Relaxed point defects in BaTa2Se4 (Pbcm)

Each is one defect in a periodic cell, named by the atoms that it adds and removes. Nearby atoms may have rearranged, and its site needn't be the most stable one. Unless it was free, the lattice is the bulk crystal's, which may come from another functional.

Ba in place of one Ta atom (Ba17Se64Ta31, charge -2, atomic moments summing to 0.6 μB), loosely relaxed in r2SCAN:
112
Lattice="0 0 -14.092 12.2405 0 -7.046 0 -16.3035 0" pbc="T T T"
Se 9.159 -13.865 -19.352
Se 9.272 -2.422 -19.38
Ta 11.064 -12.185 -19.35
Ba 11.012 -8.151 -19.3
Se 12.19 -13.86 -17.624
Ta 8.148 -12.24 -17.619
Se 12.204 -10.615 -17.598
Se 6.163 -5.709 -17.627
Ta 10.227 -4.072 -17.614
Se 6.157 -2.442 -17.61
Ta 5.148 -12.253 -16.033
Ta 11.171 -12.266 -15.855
Se 3.145 -5.74 -15.852
Se 9.267 -5.736 -15.859
Ta 7.191 -4.101 -15.855
Se 9.159 -2.449 -15.854
Ba 4.996 -0.021 -15.855
Ba 11.077 -0.003 -15.863
Se 9.085 -13.897 -15.831
Se 9.208 -10.609 -15.837
Ba 7.287 -8.197 -15.831
Se 12.182 -13.877 -14.068
Se 6.025 -13.822 -14.08
Ba 2.057 -12.228 -14.111
Ta 8.111 -12.23 -14.093
Se 6.027 -10.637 -14.102
Se 12.187 -10.583 -14.111
Se 0.032 -5.718 -14.068
Se 6.16 -5.705 -14.09
Ta 4.1 -4.077 -14.093
Ta 10.227 -4.077 -14.092
Se 6.162 -2.45 -14.098
Ba 7.286 -16.258 -12.356
Ba 1.186 -16.215 -12.395
Se 9.084 -10.562 -12.351
Se 9.21 -13.852 -12.342
Ta 11.17 -12.192 -12.328
Ba 11.078 -8.157 -12.318
Ba 4.988 -8.141 -12.33
Se 3.036 -5.702 -12.336
Se 9.16 -5.708 -12.337
Ta 7.193 -4.054 -12.329
Ta 1.068 -4.041 -12.338
Se 3.144 -2.414 -12.337
Se 9.268 -2.418 -12.33
Ta 5.131 -12.205 -12.167
Se 3.273 -14.026 -11.993
Se 3.106 -10.454 -11.971
Se 12.211 -13.835 -10.579
Ta 8.152 -12.221 -10.565
Se 12.197 -10.604 -10.551
Se 0.043 -5.699 -10.587
Se 6.155 -5.713 -10.582
Ta 4.102 -4.073 -10.575
Ta 10.227 -4.084 -10.571
Se 0.042 -2.429 -10.57
Se 6.164 -2.445 -10.564
Se 6.18 -13.878 -10.513
Se 6.15 -10.559 -10.489
Ta 2.039 -12.242 -10.411
Ba 1.213 -8.207 -8.86
Ba 4.91 -0.006 -8.869
Ba 11.018 -0.002 -8.883
Se 9.029 -13.91 -8.819
Ta 5.07 -12.261 -8.795
Ta 11.056 -12.274 -8.829
Se 9.157 -10.593 -8.825
Se 3.141 -5.726 -8.816
Se 9.271 -5.733 -8.809
Ta 1.059 -4.097 -8.807
Ta 7.181 -4.113 -8.806
Se 3.028 -2.454 -8.812
Se 9.149 -2.466 -8.812
Se 2.98 -13.908 -8.712
Se 3.116 -10.603 -8.713
Ba 7.3 -8.148 -8.748
Ta 2.012 -12.23 -7.051
Se 6.092 -10.589 -7.059
Se 11.904 -10.455 -7.071
Se 0.039 -2.433 -7.052
Se 6.142 -2.444 -7.078
Se 11.903 -14.003 -7.014
Se 6.089 -13.871 -7.04
Ta 8.13 -12.23 -7.047
Se 0.036 -5.721 -7.045
Se 6.14 -5.711 -7.023
Ta 4.093 -4.077 -7.047
Ta 10.227 -4.077 -7.047
Se 3.121 -13.859 -5.388
Se 2.986 -10.551 -5.392
Ba 7.304 -0.008 -5.358
Ta 5.076 -12.199 -5.303
Se 9.032 -10.554 -5.269
Se 3.028 -5.7 -5.289
Se 9.146 -5.689 -5.288
Ta 1.06 -4.058 -5.285
Ta 7.18 -4.042 -5.289
Se 3.141 -2.427 -5.283
Ba 1.214 -16.249 -5.234
Ba 4.912 -8.149 -5.229
Ta 2.052 -12.217 -3.702
Se 6.152 -13.91 -3.609
Se 6.186 -10.574 -3.584
Se 0.043 -5.726 -3.527
Ta 4.102 -4.081 -3.519
Se 0.044 -2.456 -3.51
Se 3.113 -14.018 -2.138
Se 3.284 -10.416 -2.113
Ta 1.069 -4.113 -1.754
Se 3.037 -2.452 -1.764
Ba 1.186 -8.24 -1.695
Se 0.033 -2.436 -0.029

Ba in place of one Se atom (Ba17Se63Ta32, charge +2), loosely relaxed in r2SCAN:
112
Lattice="0 0 -14.092 12.2405 0 -7.046 0 -16.3035 0" pbc="T T T"
Ta 11.231 -12.076 -19.485
Se 9.276 -13.793 -19.411
Ba 11.099 -8.066 -19.273
Se 9.293 -2.42 -19.343
Se 12.176 -13.909 -17.79
Ta 8.135 -12.21 -17.635
Se 12.211 -10.612 -17.575
Se 6.163 -5.749 -17.625
Ta 10.229 -4.083 -17.59
Se 6.16 -2.467 -17.572
Se 12.235 -2.413 -17.625
Ba 4.785 -16.301 -15.948
Se 9.052 -13.903 -15.9
Ta 11.176 -12.328 -15.89
Ta 5.003 -12.218 -15.876
Se 3.064 -10.531 -15.852
Se 3.128 -5.758 -15.866
Se 9.114 -2.48 -15.855
Se 9.221 -10.652 -15.836
Ba 7.319 -8.186 -15.838
Se 9.297 -5.749 -15.819
Ta 7.184 -4.151 -15.848
Ba 10.929 -0.051 -15.844
Se 5.998 -13.853 -14.156
Se 6.114 -2.48 -14.174
Se 12.206 -13.938 -14.094
Ta 8.1 -12.272 -14.114
Ta 1.872 -12.104 -14.126
Se 12.182 -10.677 -14.114
Se 6.062 -10.62 -14.084
Se 0.048 -5.7 -14.063
Se 6.163 -5.742 -14.058
Ta 4.1 -4.119 -14.109
Ta 10.227 -4.042 -14.082
Se 0.056 -2.396 -14.11
Ba 6.996 -16.289 -12.542
Se 2.907 -13.87 -12.483
Se 9.151 -13.936 -12.374
Ba 10.989 -8.131 -12.402
Se 3.152 -2.417 -12.435
Se 9.203 -2.363 -12.364
Ta 5 -12.256 -12.346
Ta 11.171 -12.289 -12.317
Se 9.088 -10.67 -12.327
Se 2.955 -10.586 -12.329
Ba 4.916 -8.131 -12.299
Se 3.028 -5.681 -12.301
Se 9.151 -5.633 -12.304
Ta 1.066 -4.018 -12.333
Ta 7.157 -4.018 -12.335
Ba 2.104 -0.095 -10.78
Se 6.064 -13.928 -10.584
Ta 1.993 -12.285 -10.614
Ta 8.155 -12.314 -10.552
Se 6.103 -10.662 -10.575
Se 12.161 -10.59 -10.59
Se 6.153 -5.655 -10.563
Se 12.238 -5.658 -10.612
Ta 4.108 -4.01 -10.577
Ta 10.218 -3.991 -10.556
Se 6.174 -2.384 -10.559
Se 0.081 -5.671 -10.538
Ba 10.168 -16.301 -10.442
Se 9.225 -10.608 -8.858
Se 3.019 -13.946 -8.811
Ta 5.081 -12.294 -8.815
Se 3.082 -10.681 -8.834
Ba 7.345 -8.129 -8.822
Se 3.164 -5.659 -8.808
Se 9.286 -5.666 -8.805
Ta 1.083 -4.026 -8.792
Ta 7.212 -4.046 -8.789
Se 3.099 -2.38 -8.758
Se 9.237 -13.889 -8.675
Ta 11.262 -12.15 -8.692
Ba 1.254 -8.15 -8.744
Se 9.213 -2.388 -8.717
Ba 5.233 -0.031 -8.606
Ta 2.01 -12.277 -7.058
Se 6.09 -10.575 -7.094
Se 12.187 -10.394 -7.054
Se 6.151 -13.823 -6.982
Ta 8.185 -12.175 -7.045
Se 0.053 -5.651 -7.028
Se 6.183 -5.687 -7.036
Ta 10.264 -4.053 -7.014
Ta 4.137 -4.048 -7.02
Se 0.036 -2.375 -7.036
Se 6.216 -2.443 -6.973
Ba 11.815 -15.37 -6.841
Ba 1.325 -16.264 -5.277
Se 3.118 -13.815 -5.253
Ta 5.065 -12.158 -5.292
Se 2.95 -10.56 -5.333
Se 9.111 -10.513 -5.269
Ba 4.929 -8.111 -5.299
Se 3.018 -5.679 -5.303
Se 9.173 -5.697 -5.279
Ta 1.07 -3.995 -5.272
Ta 7.212 -4.06 -5.243
Se 3.189 -2.413 -5.249
Ba 7.372 -16.28 -5.149
Se 6.059 -13.822 -3.542
Ta 1.995 -12.18 -3.518
Se 6.082 -10.562 -3.512
Ta 4.113 -4.103 -3.517
Se 0.063 -2.387 -3.472
Se 0.01 -13.871 -3.394
Ba 1.121 -8.119 -1.845
Se 3.031 -2.5 -1.769
Se 2.864 -13.816 -1.727
Ta 1.048 -4.1 -1.749

Ba in place of one Se atom (Ba17Se63Ta32, charge -2, atomic moments summing to 0.8 μB), loosely relaxed in r2SCAN:
112
Lattice="0 0 -14.092 12.2405 0 -7.046 0 -16.3035 0" pbc="T T T"
Se 9.231 -13.854 -19.373
Ta 11.252 -12.202 -19.377
Ba 11.043 -8.145 -19.375
Se 9.222 -2.439 -19.385
Ba 11.323 -0.039 -19.39
Se 6.105 -13.846 -17.601
Ta 8.182 -12.238 -17.586
Se 6.147 -10.582 -17.603
Se 12.198 -10.56 -17.595
Se 6.178 -5.727 -17.611
Ta 10.244 -4.07 -17.61
Se 6.161 -2.452 -17.601
Ta 11.216 -12.261 -15.855
Se 9.289 -5.731 -15.862
Ta 7.215 -4.098 -15.85
Se 9.186 -2.435 -15.861
Se 9.125 -13.906 -15.828
Se 3.011 -13.827 -15.783
Ta 5.066 -12.208 -15.847
Se 9.239 -10.617 -15.83
Ba 7.327 -8.178 -15.819
Se 3.179 -5.741 -15.829
Ba 4.94 -0.018 -15.834
Ba 11.167 -16.294 -15.682
Se 0.131 -13.843 -14.075
Ta 8.132 -12.231 -14.087
Ta 2.096 -12.052 -14.121
Se 6.088 -10.566 -14.069
Se 12.233 -10.581 -14.107
Se 0.049 -5.719 -14.069
Se 6.164 -5.684 -14.082
Ta 10.242 -4.081 -14.094
Ta 4.102 -4.039 -14.071
Se 6.175 -2.426 -14.112
Se 5.965 -13.825 -14.007
Ba 7.299 -16.268 -12.329
Ba 2.932 -14.954 -12.339
Se 9.229 -13.842 -12.328
Ta 11.202 -12.179 -12.329
Ta 4.844 -12.097 -12.31
Se 9.097 -10.581 -12.33
Se 2.901 -10.362 -12.343
Ba 4.968 -8.083 -12.333
Ba 11.062 -8.149 -12.331
Se 3.033 -5.67 -12.336
Se 9.156 -5.702 -12.34
Ta 1.069 -4.031 -12.332
Ta 7.202 -4.031 -12.332
Se 9.295 -2.416 -12.334
Se 3.09 -2.345 -12.333
Se 0.146 -13.844 -10.583
Se 5.968 -13.835 -10.641
Ta 8.127 -12.228 -10.578
Ta 2.133 -12.055 -10.557
Se 6.091 -10.558 -10.587
Se 12.229 -10.574 -10.552
Se 0.048 -5.716 -10.597
Se 6.164 -5.689 -10.59
Ta 10.241 -4.09 -10.574
Ta 4.101 -4.044 -10.592
Se 6.172 -2.43 -10.553
Se 0.081 -2.451 -10.513
Ba 11.093 -16.3 -8.979
Se 3.019 -13.825 -8.881
Se 9.112 -13.89 -8.826
Ta 11.208 -12.259 -8.812
Ta 5.072 -12.203 -8.816
Se 9.231 -10.615 -8.824
Ba 1.193 -8.171 -8.841
Ba 7.32 -8.178 -8.836
Se 3.179 -5.746 -8.837
Se 9.288 -5.741 -8.81
Ta 1.091 -4.135 -8.8
Ta 7.21 -4.11 -8.813
Se 3.043 -2.472 -8.795
Se 9.18 -2.459 -8.815
Ba 4.935 -0.021 -8.81
Se 3.163 -10.501 -8.748
Se 6.097 -13.84 -7.057
Ta 2.074 -12.193 -7.06
Ta 8.171 -12.235 -7.069
Se 12.182 -10.56 -7.071
Se 6.176 -5.73 -7.05
Ta 4.119 -4.105 -7.051
Ta 10.243 -4.08 -7.055
Se 6.162 -2.462 -7.07
Se 0.032 -13.827 -7.012
Se 6.145 -10.577 -7.046
Se 0.044 -5.741 -7.038
Se 0.08 -2.479 -7.043
Ba 1.224 -16.294 -5.266
Ba 7.206 -16.265 -5.315
Se 3.122 -13.832 -5.281
Ta 5.093 -12.185 -5.283
Se 3.012 -10.553 -5.284
Se 9.135 -10.612 -5.281
Ba 4.983 -8.139 -5.279
Se 3.057 -5.737 -5.288
Se 9.161 -5.694 -5.287
Ta 1.093 -4.091 -5.284
Ta 7.171 -4.068 -5.283
Se 3.169 -2.451 -5.289
Se 0.029 -13.825 -3.551
Ta 2.068 -12.19 -3.513
Se 0.048 -5.746 -3.536
Ta 4.119 -4.102 -3.522
Se 0.076 -2.487 -3.526
Se 3.163 -10.502 -1.821
Ta 1.089 -4.136 -1.767
Se 3.041 -2.468 -1.783
Ba 1.197 -8.171 -1.728
Se 0.071 -2.453 -0.059

Ba in place of one Se atom (Ba17Se63Ta32, charge +1, atomic moments summing to 0.6 μB), relaxed in r2SCAN:
112
Lattice="0 0 -14.092 12.2405 0 -7.046 0 -16.3035 0" pbc="T T T"
Ba 11.984 -15.148 -20.922
Se 9.274 -13.786 -19.391
Ta 11.197 -12.063 -19.386
Ba 11.1 -8.081 -19.271
Se 9.281 -2.442 -19.344
Se 12.178 -13.899 -17.748
Ta 8.138 -12.197 -17.622
Se 6.152 -5.753 -17.619
Ta 10.222 -4.096 -17.588
Se 6.154 -2.469 -17.579
Se 12.228 -2.426 -17.623
Se 12.232 -10.581 -17.539
Ba 4.792 -16.297 -15.958
Se 9.054 -13.895 -15.891
Ta 11.173 -12.31 -15.878
Ta 5.009 -12.224 -15.884
Se 3.114 -5.761 -15.865
Se 9.11 -2.481 -15.856
Ba 10.926 -0.04 -15.863
Se 9.217 -10.637 -15.819
Ba 7.306 -8.194 -15.837
Se 9.284 -5.752 -15.814
Ta 7.175 -4.15 -15.847
Se 6 -13.856 -14.155
Ta 1.858 -12.115 -14.187
Se 6.107 -2.477 -14.17
Se 12.21 -13.934 -14.103
Ta 8.102 -12.272 -14.105
Se 12.19 -10.668 -14.108
Se 6.06 -10.625 -14.083
Se 0.039 -5.709 -14.064
Se 6.153 -5.742 -14.056
Ta 4.091 -4.119 -14.11
Ta 10.218 -4.044 -14.079
Se 0.036 -2.39 -14.107
Ba 7.011 -16.28 -12.536
Se 2.892 -13.87 -12.503
Se 9.162 -13.937 -12.364
Se 2.945 -10.596 -12.351
Ba 10.986 -8.136 -12.401
Se 3.138 -2.42 -12.435
Se 9.201 -2.362 -12.354
Ta 4.999 -12.258 -12.347
Ta 11.179 -12.284 -12.324
Se 9.09 -10.669 -12.32
Ba 4.902 -8.151 -12.3
Se 3.021 -5.684 -12.305
Se 9.142 -5.638 -12.304
Ta 1.052 -4.023 -12.337
Ta 7.151 -4.019 -12.333
Ba 2.076 -0.085 -10.793
Se 6.072 -13.932 -10.583
Ta 1.994 -12.274 -10.615
Se 6.108 -10.664 -10.579
Se 12.177 -10.582 -10.611
Se 6.144 -5.663 -10.567
Se 12.236 -5.669 -10.606
Ta 4.101 -4.014 -10.58
Ta 10.213 -4.001 -10.556
Se 6.165 -2.385 -10.557
Ta 8.163 -12.31 -10.546
Se 0.076 -5.681 -10.536
Ba 10.181 -16.292 -10.396
Se 3.023 -13.943 -8.823
Ta 5.089 -12.295 -8.819
Se 3.096 -10.676 -8.842
Se 9.249 -10.612 -8.848
Ba 7.351 -8.156 -8.826
Se 3.158 -5.661 -8.811
Se 9.275 -5.677 -8.808
Ta 7.201 -4.056 -8.792
Ta 1.074 -4.033 -8.792
Se 3.09 -2.382 -8.763
Se 9.259 -13.877 -8.668
Ta 11.322 -12.165 -8.736
Ba 1.262 -8.159 -8.726
Se 9.201 -2.404 -8.717
Ba 5.226 -0.024 -8.595
Ta 2.019 -12.273 -7.069
Se 6.098 -10.576 -7.097
Se 6.168 -13.821 -6.986
Ta 8.196 -12.166 -7.035
Se 12.163 -10.428 -7.027
Se 0.042 -5.656 -7.028
Se 6.174 -5.697 -7.041
Ta 4.13 -4.052 -7.022
Ta 10.256 -4.065 -7.014
Se 0.027 -2.378 -7.039
Se 6.21 -2.449 -6.975
Ba 1.322 -16.259 -5.29
Se 3.129 -13.819 -5.273
Ta 5.073 -12.159 -5.299
Se 2.963 -10.557 -5.349
Se 9.079 -10.484 -5.26
Ba 4.935 -8.118 -5.3
Se 3.013 -5.686 -5.304
Se 9.164 -5.712 -5.277
Ta 1.061 -4.003 -5.274
Se 3.178 -2.419 -5.252
Ba 7.406 -16.27 -5.166
Ta 7.202 -4.073 -5.245
Se 6.072 -13.825 -3.548
Ta 2.01 -12.179 -3.544
Se 6.08 -10.562 -3.512
Ta 4.103 -4.106 -3.516
Se 0.057 -2.394 -3.475
Se 0.034 -13.876 -3.43
Se 2.871 -13.827 -1.757
Se 3.076 -10.531 -1.777
Ba 1.109 -8.152 -1.819
Se 3.023 -2.498 -1.769
Ta 1.037 -4.1 -1.744

Ba in place of one Se atom (Ba17Se63Ta32, charge -1, atomic moments summing to 1.6 μB), loosely relaxed in r2SCAN:
112
Lattice="0 0 -14.092 12.2405 0 -7.046 0 -16.3035 0" pbc="T T T"
Se 9.203 -13.863 -19.377
Ta 11.232 -12.219 -19.377
Ba 11.034 -8.136 -19.379
Ba 11.255 -0.045 -19.398
Ta 8.167 -12.243 -17.59
Se 6.135 -10.586 -17.598
Se 12.184 -10.566 -17.598
Se 6.177 -5.724 -17.612
Ta 10.248 -4.049 -17.614
Se 6.156 -2.452 -17.601
Ta 11.213 -12.268 -15.858
Se 3.144 -10.529 -15.881
Se 9.29 -5.716 -15.869
Ta 7.211 -4.09 -15.851
Se 9.183 -2.43 -15.853
Ba 4.957 -0.025 -15.86
Se 9.12 -13.908 -15.835
Se 3.009 -13.838 -15.765
Ta 5.069 -12.217 -15.83
Se 9.234 -10.627 -15.832
Ba 7.336 -8.171 -15.826
Se 3.179 -5.734 -15.828
Ba 11.152 0.002 -15.645
Se 0.116 -13.859 -14.062
Ta 8.135 -12.242 -14.082
Ta 2.085 -12.081 -14.065
Se 6.104 -10.563 -14.078
Se 12.233 -10.585 -14.111
Se 0.046 -5.703 -14.068
Se 6.168 -5.678 -14.083
Ta 10.246 -4.079 -14.093
Ta 4.106 -4.033 -14.073
Se 6.177 -2.418 -14.107
Se 5.978 -13.843 -14.01
Ba 7.355 -16.276 -12.331
Ba 2.992 -14.945 -12.323
Se 9.243 -13.847 -12.328
Ta 11.209 -12.183 -12.328
Ta 4.904 -12.088 -12.33
Se 9.105 -10.587 -12.329
Se 2.928 -10.38 -12.33
Ba 4.973 -8.074 -12.333
Ba 11.07 -8.149 -12.33
Se 3.034 -5.66 -12.337
Se 9.162 -5.698 -12.337
Ta 1.072 -4.02 -12.331
Ta 7.207 -4.026 -12.332
Se 9.304 -2.417 -12.333
Se 3.097 -2.339 -12.334
Se 0.117 -13.862 -10.596
Se 5.981 -13.846 -10.649
Ta 8.134 -12.24 -10.581
Ta 2.084 -12.08 -10.596
Se 6.105 -10.561 -10.583
Se 0.045 -5.703 -10.601
Se 6.168 -5.68 -10.587
Ta 10.245 -4.081 -10.571
Ta 4.106 -4.036 -10.592
Se 6.176 -2.421 -10.558
Se 12.233 -10.584 -10.544
Se 0.089 -2.429 -10.517
Ba 11.127 -0.001 -8.966
Se 3.009 -13.838 -8.895
Se 9.115 -13.905 -8.823
Ta 11.208 -12.269 -8.807
Ta 5.069 -12.214 -8.837
Se 9.232 -10.625 -8.823
Se 3.146 -10.525 -8.775
Ba 1.196 -8.165 -8.846
Ba 7.331 -8.172 -8.836
Se 3.178 -5.736 -8.841
Se 9.29 -5.722 -8.801
Ta 1.09 -4.126 -8.804
Ta 7.209 -4.096 -8.812
Se 3.044 -2.463 -8.795
Se 9.18 -2.439 -8.817
Ba 4.954 -0.026 -8.799
Se 6.086 -13.841 -7.065
Ta 2.068 -12.198 -7.063
Ta 8.163 -12.241 -7.073
Se 6.133 -10.586 -7.06
Se 12.186 -10.571 -7.062
Se 6.176 -5.725 -7.054
Ta 4.118 -4.102 -7.051
Ta 10.248 -4.054 -7.051
Se 6.156 -2.457 -7.068
Se 0.032 -13.827 -7.013
Se 0.047 -5.737 -7.042
Se 0.084 -2.482 -7.041
Ba 1.23 -16.295 -5.287
Ba 7.152 -16.26 -5.297
Se 3.12 -13.834 -5.283
Ta 5.087 -12.187 -5.286
Se 3.007 -10.558 -5.282
Se 9.122 -10.615 -5.285
Ba 4.985 -8.141 -5.284
Se 3.057 -5.737 -5.288
Se 9.165 -5.674 -5.289
Ta 1.095 -4.09 -5.284
Ta 7.163 -4.064 -5.284
Se 3.169 -2.451 -5.289
Se 9.195 -2.426 -5.292
Se 0.029 -13.835 -3.549
Se 6.091 -13.844 -3.506
Ta 2.065 -12.201 -3.509
Se 0.047 -5.738 -3.532
Ta 4.119 -4.1 -3.523
Se 0.08 -2.479 -3.53
Ta 1.091 -4.126 -1.766
Se 3.044 -2.459 -1.786
Ba 1.199 -8.165 -1.724
Se 0.087 -2.433 -0.057

Ta in place of one Ba atom (Ba15Se64Ta33, charge +1, atomic moments summing to 1.3 μB), loosely relaxed in r2SCAN:
112
Lattice="0 0 -14.092 12.2405 0 -7.046 0 -16.3035 0" pbc="T T T"
Se 12.228 -13.852 -21.055
Se 9.215 -13.838 -19.379
Ta 11.17 -12.176 -19.381
Ba 11.049 -8.152 -19.38
Se 9.266 -2.409 -19.38
Se 12.229 -13.858 -17.705
Ta 8.13 -12.23 -17.622
Se 12.203 -10.578 -17.604
Se 6.164 -5.695 -17.626
Ta 10.228 -4.058 -17.629
Se 6.164 -2.427 -17.603
Ba 11.147 -16.265 -16.015
Ba 4.912 -16.284 -15.851
Se 9.095 -13.895 -15.864
Ta 5.038 -12.269 -15.856
Ta 11.178 -12.269 -15.887
Se 3.087 -10.608 -15.853
Se 9.205 -10.622 -15.853
Se 9.276 -5.715 -15.859
Ta 7.202 -4.083 -15.857
Se 9.181 -2.432 -15.86
Ba 7.304 -8.193 -15.838
Se 3.155 -5.71 -15.849
Se 6.068 -13.88 -14.082
Se 12.191 -13.861 -14.097
Ta 2.007 -12.233 -14.086
Ta 8.13 -12.244 -14.098
Se 6.063 -10.631 -14.087
Se 12.187 -10.599 -14.118
Se 0.05 -5.695 -14.076
Se 6.158 -5.681 -14.079
Ta 10.231 -4.059 -14.096
Ta 4.107 -4.035 -14.1
Se 0.053 -2.436 -14.07
Se 6.18 -2.418 -14.115
Ta 1.13 -0.809 -12.351
Ba 7.328 -16.259 -12.33
Se 2.947 -13.953 -12.333
Se 9.213 -13.849 -12.333
Ta 4.985 -12.262 -12.335
Ta 11.168 -12.199 -12.337
Se 2.959 -10.587 -12.332
Se 9.076 -10.583 -12.333
Ba 4.932 -8.17 -12.333
Ba 11.051 -8.154 -12.335
Se 3.074 -5.665 -12.334
Se 9.162 -5.682 -12.334
Ta 1.105 -4.032 -12.332
Ta 7.198 -4.025 -12.332
Se 9.282 -2.408 -12.333
Se 3.165 -2.347 -12.328
Se 6.067 -13.88 -10.583
Se 12.193 -13.858 -10.57
Ta 2.006 -12.235 -10.585
Ta 8.13 -12.245 -10.573
Se 6.062 -10.631 -10.578
Se 0.052 -5.694 -10.593
Se 6.161 -5.684 -10.589
Ta 10.231 -4.06 -10.566
Ta 4.107 -4.039 -10.558
Se 0.057 -2.426 -10.598
Se 6.18 -2.423 -10.55
Se 12.186 -10.598 -10.549
Ba 4.914 -16.285 -8.817
Se 2.945 -13.881 -8.81
Se 9.093 -13.897 -8.803
Ta 5.038 -12.271 -8.815
Ta 11.175 -12.268 -8.785
Se 3.087 -10.61 -8.811
Se 9.203 -10.622 -8.811
Ba 1.192 -8.188 -8.805
Ba 7.303 -8.193 -8.827
Se 3.156 -5.713 -8.814
Se 9.276 -5.719 -8.81
Ta 1.086 -4.085 -8.816
Ta 7.204 -4.086 -8.803
Se 3.04 -2.438 -8.798
Se 9.18 -2.431 -8.811
Ba 11.153 -16.263 -8.648
Ta 2.004 -12.223 -7.055
Se 6.072 -10.598 -7.07
Se 12.203 -10.578 -7.062
Se 0.034 -2.421 -7.077
Se 6.165 -2.427 -7.064
Se 6.07 -13.862 -7.031
Ta 8.127 -12.231 -7.049
Se 0.045 -5.688 -7.037
Se 6.164 -5.698 -7.041
Ta 4.11 -4.06 -7.045
Ta 10.225 -4.06 -7.037
Ba 1.141 -16.255 -5.285
Ba 7.309 -16.249 -5.286
Se 3.075 -13.843 -5.287
Ta 5.041 -12.193 -5.29
Se 2.957 -10.566 -5.288
Se 9.066 -10.563 -5.288
Ba 4.937 -8.148 -5.287
Se 3.036 -5.676 -5.287
Se 9.157 -5.684 -5.289
Ta 1.067 -4.023 -5.285
Ta 7.19 -4.035 -5.285
Se 3.147 -2.402 -5.288
Se 6.072 -13.86 -3.542
Ta 2.007 -12.222 -3.525
Se 6.073 -10.597 -3.503
Se 0.045 -5.69 -3.539
Ta 4.109 -4.059 -3.522
Se 0.033 -2.421 -3.499
Se 2.945 -13.879 -1.765
Ba 1.192 -8.187 -1.77
Ta 1.084 -4.084 -1.755
Se 3.039 -2.436 -1.775

Ta in place of one Ba atom (Ba15Se64Ta33, charge -1, atomic moments summing to 2.5 μB), relaxed in r2SCAN:
112
Lattice="0 0 -14.092 12.2405 0 -7.046 0 -16.3035 0" pbc="T T T"
Se 12.232 -13.842 -21.108
Ta 11.188 -12.195 -19.411
Ba 11.031 -8.134 -19.382
Se 9.262 -2.406 -19.392
Ta 8.146 -12.252 -17.64
Se 12.216 -10.598 -17.626
Se 6.149 -5.697 -17.619
Ta 10.24 -4.038 -17.623
Se 6.14 -2.421 -17.606
Ba 11.168 -0.021 -16.026
Se 9.118 -13.916 -15.887
Ta 5.053 -12.276 -15.871
Ta 11.205 -12.292 -15.909
Se 3.101 -10.607 -15.873
Se 9.223 -10.64 -15.879
Se 9.256 -5.702 -15.876
Ta 7.177 -4.075 -15.853
Se 9.162 -2.424 -15.856
Ba 7.318 -8.173 -15.835
Se 3.144 -5.707 -15.826
Ba 4.883 -0.023 -15.833
Se 6.082 -13.894 -14.099
Se 12.214 -13.876 -14.111
Ta 8.145 -12.26 -14.123
Ta 2.01 -12.231 -14.115
Se 6.082 -10.635 -14.104
Se 12.187 -10.604 -14.14
Se 0.023 -5.743 -14.085
Se 6.118 -5.674 -14.087
Ta 10.209 -4.069 -14.096
Ta 4.064 -4.014 -14.07
Se 0.051 -2.467 -14.062
Se 6.142 -2.412 -14.098
Se 9.223 -13.865 -12.352
Ta 11.183 -12.213 -12.353
Se 2.985 -10.6 -12.356
Se 9.091 -10.598 -12.36
Ba 4.925 -8.14 -12.352
Ba 7.32 -16.285 -12.323
Se 2.966 -13.952 -12.346
Ta 5.021 -12.263 -12.342
Ba 11.039 -8.139 -12.34
Se 3.045 -5.669 -12.328
Se 9.125 -5.701 -12.344
Ta 1.057 -4.072 -12.337
Ta 7.167 -4.032 -12.331
Se 9.261 -2.425 -12.329
Se 3.032 -2.31 -12.28
Ta 1.709 -16.265 -11.508
Se 0.042 -13.916 -10.707
Se 6.084 -13.885 -10.587
Se 12.202 -13.869 -10.577
Ta 8.144 -12.25 -10.59
Ta 2.029 -12.224 -10.591
Se 6.083 -10.621 -10.6
Se 12.2 -10.594 -10.575
Se 0.02 -5.711 -10.584
Se 6.128 -5.692 -10.588
Ta 10.203 -4.083 -10.568
Ta 4.074 -4.037 -10.566
Se 0.123 -2.394 -10.622
Se 6.148 -2.429 -10.554
Ba 4.817 -0.021 -8.89
Se 2.964 -13.855 -8.815
Se 9.118 -13.904 -8.825
Ta 5.054 -12.255 -8.833
Ta 11.184 -12.256 -8.811
Se 3.098 -10.588 -8.824
Se 9.205 -10.614 -8.832
Ba 1.179 -8.165 -8.812
Ba 7.285 -8.175 -8.837
Se 3.138 -5.725 -8.813
Se 9.252 -5.734 -8.803
Ta 1.047 -4.1 -8.815
Ta 7.18 -4.096 -8.806
Se 3.011 -2.475 -8.768
Se 9.164 -2.443 -8.81
Ba 11.181 -0.024 -8.592
Se 6.073 -13.872 -7.063
Ta 2.012 -12.214 -7.068
Ta 8.14 -12.241 -7.075
Se 6.089 -10.598 -7.077
Se 12.213 -10.57 -7.076
Se 0.017 -2.435 -7.067
Se 6.136 -2.432 -7.072
Se 0.019 -5.708 -7.037
Se 6.156 -5.711 -7.035
Ta 4.096 -4.089 -7.027
Ta 10.227 -4.077 -7.043
Ba 1.136 -16.289 -5.28
Ba 7.288 -16.279 -5.318
Se 9.223 -13.86 -5.315
Se 3.078 -13.85 -5.306
Ta 5.056 -12.204 -5.305
Se 2.976 -10.567 -5.301
Se 9.085 -10.584 -5.306
Ba 4.945 -8.131 -5.285
Se 3.014 -5.702 -5.269
Se 9.145 -5.676 -5.27
Ta 1.045 -4.044 -5.28
Ta 7.17 -4.032 -5.285
Se 3.128 -2.42 -5.282
Se 6.079 -13.88 -3.554
Ta 2.014 -12.225 -3.545
Se 6.096 -10.605 -3.516
Se 0.018 -5.714 -3.538
Ta 4.089 -4.067 -3.516
Se 0.006 -2.441 -3.495
Se 2.957 -13.88 -1.787
Ba 1.2 -8.167 -1.793
Se 2.991 -2.442 -1.773
Ta 1.04 -4.109 -1.745
